Relaxed structures from a DFT study of CH2C adsorbed on Si/Ti-terminated C54-TiSi2(131) (axes a < b < c)

They can include metastable forms and reference structures, such as a clean host or a free molecule. Learned potentials proposed many of the starting structures, and made any amorphous part.

A slab (C2H2Si48Ti24), relaxed in rev-vdW-DF2 with the first 36 atoms held:
76
Lattice="11.2998 0 0 -0.3276 9.7828 0 0 0 22.5" pbc="T T F"
Ti 2.534 0.134 6.02
Si -0.004 1.211 6
Si 8.731 2.317 6.04
Ti 6.192 3.394 6.02
Si 3.653 4.472 6
Si 1.088 5.578 6.04
Ti 9.849 6.655 6.02
Si 7.311 7.733 6
Si 4.746 8.839 6.04
Si 6.667 0.95 6.576
Si 4.103 2.057 6.615
Ti 1.564 3.134 6.596
Si 10.325 4.211 6.576
Si 7.76 5.317 6.615
Ti 5.221 6.395 6.596
Si 2.682 7.472 6.576
Si 0.117 8.578 6.615
Ti 8.879 9.656 6.596
Si 4.083 0.167 8.302
Si 1.518 1.274 8.342
Ti 10.279 2.351 8.322
Si 7.74 3.428 8.302
Si 5.175 4.535 8.342
Ti 2.636 5.612 8.322
Si 0.098 6.689 8.302
Si 8.832 7.796 8.342
Ti 6.294 8.873 8.322
Si 8.189 1.013 8.918
Ti 5.651 2.09 8.898
Si 3.112 3.168 8.878
Si 0.547 4.274 8.918
Ti 9.308 5.351 8.898
Si 6.769 6.428 8.878
Si 4.204 7.535 8.918
Ti 1.666 8.612 8.898
Si 10.427 9.69 8.878
Si 0.505 2.392 10.626
Si 4.179 5.644 10.618
Si 7.829 8.904 10.613
Si 5.602 0.256 10.674
Ti 3.045 1.326 10.686
Si 9.253 3.518 10.681
Ti 6.703 4.583 10.673
Si 1.621 6.771 10.668
Ti 10.355 7.843 10.657
Ti 9.722 1.04 11.216
Si 7.221 2.15 11.184
Ti 2.08 4.292 11.209
Si 10.884 5.402 11.182
Ti 5.739 7.569 11.235
Si 3.225 8.667 11.183
Si 0.933 0.005 11.26
Si 4.603 3.261 11.296
Si 8.262 6.521 11.283
Si 0.643 7.806 12.816
Ti 7.168 0.285 12.878
Si 4.672 1.289 12.916
Ti 10.791 3.538 12.891
Si 8.336 4.538 12.902
Si 5.662 5.705 12.942
Si 1.963 2.458 12.963
Ti 3.149 6.855 12.973
Si 9.316 8.978 12.967
Si 11.247 1.053 13.484
Si 8.74 2.123 13.538
Ti 6.2 3.262 13.457
Si 3.619 4.288 13.49
Si 1.093 5.377 13.514
Ti 9.869 6.513 13.451
Si 7.345 7.557 13.491
Si 4.902 8.659 13.514
Ti 2.206 9.736 13.543
C 3.443 8.118 14.555
C 2.868 8.912 15.557
H 1.963 8.544 16.064
H 3.435 9.664 16.122

A slab (C2H2Si48Ti24), relaxed in rev-vdW-DF2 with the first 36 atoms held:
76
Lattice="11.2998 0 0 -0.3276 9.7828 0 0 0 22.5" pbc="T T F"
Ti 2.534 0.134 6.02
Si -0.004 1.211 6
Si 8.731 2.317 6.04
Ti 6.192 3.394 6.02
Si 3.653 4.472 6
Si 1.088 5.578 6.04
Ti 9.849 6.655 6.02
Si 7.311 7.733 6
Si 4.746 8.839 6.04
Si 6.667 0.95 6.576
Si 4.103 2.057 6.615
Ti 1.564 3.134 6.596
Si 10.325 4.211 6.576
Si 7.76 5.317 6.615
Ti 5.221 6.395 6.596
Si 2.682 7.472 6.576
Si 0.117 8.578 6.615
Ti 8.879 9.656 6.596
Si 4.083 0.167 8.302
Si 1.518 1.274 8.342
Ti 10.279 2.351 8.322
Si 7.74 3.428 8.302
Si 5.175 4.535 8.342
Ti 2.636 5.612 8.322
Si 0.098 6.689 8.302
Si 8.832 7.796 8.342
Ti 6.294 8.873 8.322
Si 8.189 1.013 8.918
Ti 5.651 2.09 8.898
Si 3.112 3.168 8.878
Si 0.547 4.274 8.918
Ti 9.308 5.351 8.898
Si 6.769 6.428 8.878
Si 4.204 7.535 8.918
Ti 1.666 8.612 8.898
Si 10.427 9.69 8.878
Si 0.505 2.388 10.643
Si 4.176 5.657 10.623
Si 7.833 8.924 10.613
Si 5.593 0.254 10.668
Ti 3.047 1.322 10.668
Si 9.247 3.517 10.684
Ti 6.705 4.592 10.696
Si 1.622 6.778 10.682
Ti 10.359 7.854 10.684
Si 7.2 2.139 11.156
Ti 2.097 4.304 11.203
Si 10.878 5.408 11.159
Ti 5.747 7.571 11.214
Si 3.243 8.668 11.186
Si 0.651 9.761 11.209
Ti 9.718 1.058 11.275
Si 4.597 3.269 11.284
Si 8.258 6.541 11.272
Ti 7.134 0.273 12.872
Si 4.684 1.288 12.893
Si 2.025 2.443 12.915
Ti 10.794 3.571 12.913
Si 8.325 4.558 12.879
Ti 3.152 6.813 12.894
Si 0.681 7.848 12.942
Si 5.628 5.741 12.979
Si 9.288 8.979 12.962
Ti 2.562 0.005 13.437
Ti 6.191 3.273 13.425
Si 1.101 5.416 13.436
Ti 9.873 6.523 13.431
Si 3.629 4.331 13.495
Si 7.276 7.571 13.491
Si 4.764 8.643 13.532
Si 0.021 0.948 13.563
Si 8.652 2.13 13.637
C 10.29 2.169 14.589
C 10.789 3.212 15.356
H 0.512 3.198 15.748
H 10.12 3.933 15.84

A slab (C2H2Si48Ti24), relaxed in rev-vdW-DF2 with the first 36 atoms held:
76
Lattice="11.2998 0 0 -0.3276 9.7828 0 0 0 22.5" pbc="T T F"
Ti 2.534 0.134 6.02
Si -0.004 1.211 6
Si 8.731 2.317 6.04
Ti 6.192 3.394 6.02
Si 3.653 4.472 6
Si 1.088 5.578 6.04
Ti 9.849 6.655 6.02
Si 7.311 7.733 6
Si 4.746 8.839 6.04
Si 6.667 0.95 6.576
Si 4.103 2.057 6.615
Ti 1.564 3.134 6.596
Si 10.325 4.211 6.576
Si 7.76 5.317 6.615
Ti 5.221 6.395 6.596
Si 2.682 7.472 6.576
Si 0.117 8.578 6.615
Ti 8.879 9.656 6.596
Si 4.083 0.167 8.302
Si 1.518 1.274 8.342
Ti 10.279 2.351 8.322
Si 7.74 3.428 8.302
Si 5.175 4.535 8.342
Ti 2.636 5.612 8.322
Si 0.098 6.689 8.302
Si 8.832 7.796 8.342
Ti 6.294 8.873 8.322
Si 8.189 1.013 8.918
Ti 5.651 2.09 8.898
Si 3.112 3.168 8.878
Si 0.547 4.274 8.918
Ti 9.308 5.351 8.898
Si 6.769 6.428 8.878
Si 4.204 7.535 8.918
Ti 1.666 8.612 8.898
Si 10.427 9.69 8.878
Si 0.518 2.39 10.634
Si 4.175 5.65 10.618
Si 7.83 8.905 10.609
Si 5.603 0.256 10.668
Ti 3.045 1.323 10.675
Si 9.258 3.516 10.681
Ti 6.704 4.589 10.678
Si 1.618 6.775 10.67
Ti 10.354 7.846 10.665
Ti 9.725 1.038 11.213
Si 7.229 2.148 11.175
Ti 2.085 4.304 11.237
Si 10.882 5.404 11.184
Ti 5.741 7.566 11.238
Si 3.23 8.664 11.207
Si 0.944 0.001 11.263
Si 4.608 3.257 11.258
Si 8.263 6.524 11.29
Si 0.629 7.822 12.837
Ti 7.159 0.283 12.867
Si 4.663 1.277 12.899
Ti 10.788 3.534 12.893
Si 8.334 4.537 12.903
Si 1.963 2.454 12.989
Si 5.683 5.702 12.953
Ti 3.139 6.819 12.953
Si 9.305 8.992 12.981
Ti 6.21 3.243 13.447
Si 3.665 4.264 13.447
Ti 9.858 6.516 13.449
Si 11.258 1.051 13.511
Si 8.748 2.104 13.525
Si 1.055 5.401 13.493
Si 7.331 7.575 13.504
Ti 2.227 9.701 13.504
Si 4.858 8.703 13.558
C 3.395 8.252 14.597
C 3.15 7.158 15.415
H 3.952 6.558 15.86
H 2.163 7.012 15.869

A slab (C2H2Si48Ti24), relaxed in rev-vdW-DF2 with the first 36 atoms held:
76
Lattice="11.2998 0 0 -0.3276 9.7828 0 0 0 22.5" pbc="T T F"
Ti 2.534 0.134 6.02
Si -0.004 1.211 6
Si 8.731 2.317 6.04
Ti 6.192 3.394 6.02
Si 3.653 4.472 6
Si 1.088 5.578 6.04
Ti 9.849 6.655 6.02
Si 7.311 7.733 6
Si 4.746 8.839 6.04
Si 6.667 0.95 6.576
Si 4.103 2.057 6.615
Ti 1.564 3.134 6.596
Si 10.325 4.211 6.576
Si 7.76 5.317 6.615
Ti 5.221 6.395 6.596
Si 2.682 7.472 6.576
Si 0.117 8.578 6.615
Ti 8.879 9.656 6.596
Si 4.083 0.167 8.302
Si 1.518 1.274 8.342
Ti 10.279 2.351 8.322
Si 7.74 3.428 8.302
Si 5.175 4.535 8.342
Ti 2.636 5.612 8.322
Si 0.098 6.689 8.302
Si 8.832 7.796 8.342
Ti 6.294 8.873 8.322
Si 8.189 1.013 8.918
Ti 5.651 2.09 8.898
Si 3.112 3.168 8.878
Si 0.547 4.274 8.918
Ti 9.308 5.351 8.898
Si 6.769 6.428 8.878
Si 4.204 7.535 8.918
Ti 1.666 8.612 8.898
Si 10.427 9.69 8.878
Si 5.631 0.225 10.619
Ti 3.044 1.311 10.645
Si 0.498 2.394 10.584
Si 4.167 5.648 10.623
Si 7.838 8.902 10.614
Si 9.253 3.527 10.691
Ti 6.699 4.593 10.681
Si 1.606 6.785 10.702
Ti 10.359 7.846 10.673
Ti 9.726 1.047 11.225
Si 7.231 2.149 11.172
Si 10.881 5.411 11.196
Ti 5.741 7.563 11.219
Si 3.25 8.667 11.184
Si 0.94 0.007 11.262
Si 4.596 3.246 11.313
Ti 2.092 4.291 11.275
Si 8.269 6.519 11.282
Si 4.745 1.22 12.844
Ti 7.135 0.264 12.871
Si 1.863 2.417 12.921
Ti 10.786 3.526 12.892
Si 8.326 4.537 12.935
Ti 3.136 6.828 12.909
Si 5.676 5.759 13.016
Si 0.674 7.822 12.954
Si 9.301 8.975 12.964
Si 3.682 4.418 13.421
Ti 2.584 0.077 13.459
Si 11.213 1.045 13.517
Si 8.698 2.134 13.518
Ti 6.196 3.262 13.45
Si 1.027 5.43 13.527
Ti 9.848 6.523 13.467
Si 7.285 7.588 13.507
Si 4.796 8.596 13.582
C 3.347 1.768 14.205
C 3.881 3.013 14.821
H 4.927 2.879 15.246
H 3.296 3.387 15.681

A slab (C2H2Si48Ti24), relaxed in rev-vdW-DF2 with the first 36 atoms held:
76
Lattice="11.2998 0 0 -0.3276 9.7828 0 0 0 22.5" pbc="T T F"
Ti 2.534 0.134 6.02
Si -0.004 1.211 6
Si 8.731 2.317 6.04
Ti 6.192 3.394 6.02
Si 3.653 4.472 6
Si 1.088 5.578 6.04
Ti 9.849 6.655 6.02
Si 7.311 7.733 6
Si 4.746 8.839 6.04
Si 6.667 0.95 6.576
Si 4.103 2.057 6.615
Ti 1.564 3.134 6.596
Si 10.325 4.211 6.576
Si 7.76 5.317 6.615
Ti 5.221 6.395 6.596
Si 2.682 7.472 6.576
Si 0.117 8.578 6.615
Ti 8.879 9.656 6.596
Si 4.083 0.167 8.302
Si 1.518 1.274 8.342
Ti 10.279 2.351 8.322
Si 7.74 3.428 8.302
Si 5.175 4.535 8.342
Ti 2.636 5.612 8.322
Si 0.098 6.689 8.302
Si 8.832 7.796 8.342
Ti 6.294 8.873 8.322
Si 8.189 1.013 8.918
Ti 5.651 2.09 8.898
Si 3.112 3.168 8.878
Si 0.547 4.274 8.918
Ti 9.308 5.351 8.898
Si 6.769 6.428 8.878
Si 4.204 7.535 8.918
Ti 1.666 8.612 8.898
Si 10.427 9.69 8.878
Si 5.621 0.226 10.617
Si 0.489 2.396 10.602
Si 4.162 5.665 10.628
Si 7.834 8.899 10.607
Ti 3.026 1.335 10.729
Si 9.243 3.532 10.696
Ti 6.712 4.585 10.668
Si 1.605 6.781 10.702
Ti 10.357 7.843 10.668
Ti 9.713 1.049 11.221
Si 7.234 2.13 11.159
Si 4.635 3.248 11.181
Si 10.875 5.412 11.193
Ti 5.735 7.57 11.246
Si 3.235 8.664 11.195
Ti 2.088 4.287 11.277
Si 8.261 6.523 11.287
Si 0.592 9.78 11.27
Si 4.725 1.256 12.814
Ti 7.145 0.263 12.867
Ti 10.772 3.541 12.89
Si 8.318 4.557 12.941
Ti 3.152 6.816 12.925
Si 0.686 7.832 12.939
Si 9.296 8.973 12.94
Si 1.845 2.415 12.986
Si 5.705 5.733 12.986
Ti 2.547 0.042 13.435
Si 3.727 4.386 13.408
Si 11.179 1.053 13.514
Si 8.69 2.135 13.516
Ti 6.109 3.205 13.483
Si 1.031 5.42 13.53
Ti 9.853 6.53 13.467
Si 7.283 7.586 13.529
Si 4.751 8.671 13.59
C 4.317 2.706 14.3
C 3.024 2.118 14.713
H 3.128 1.084 15.175
H 2.424 2.697 15.438
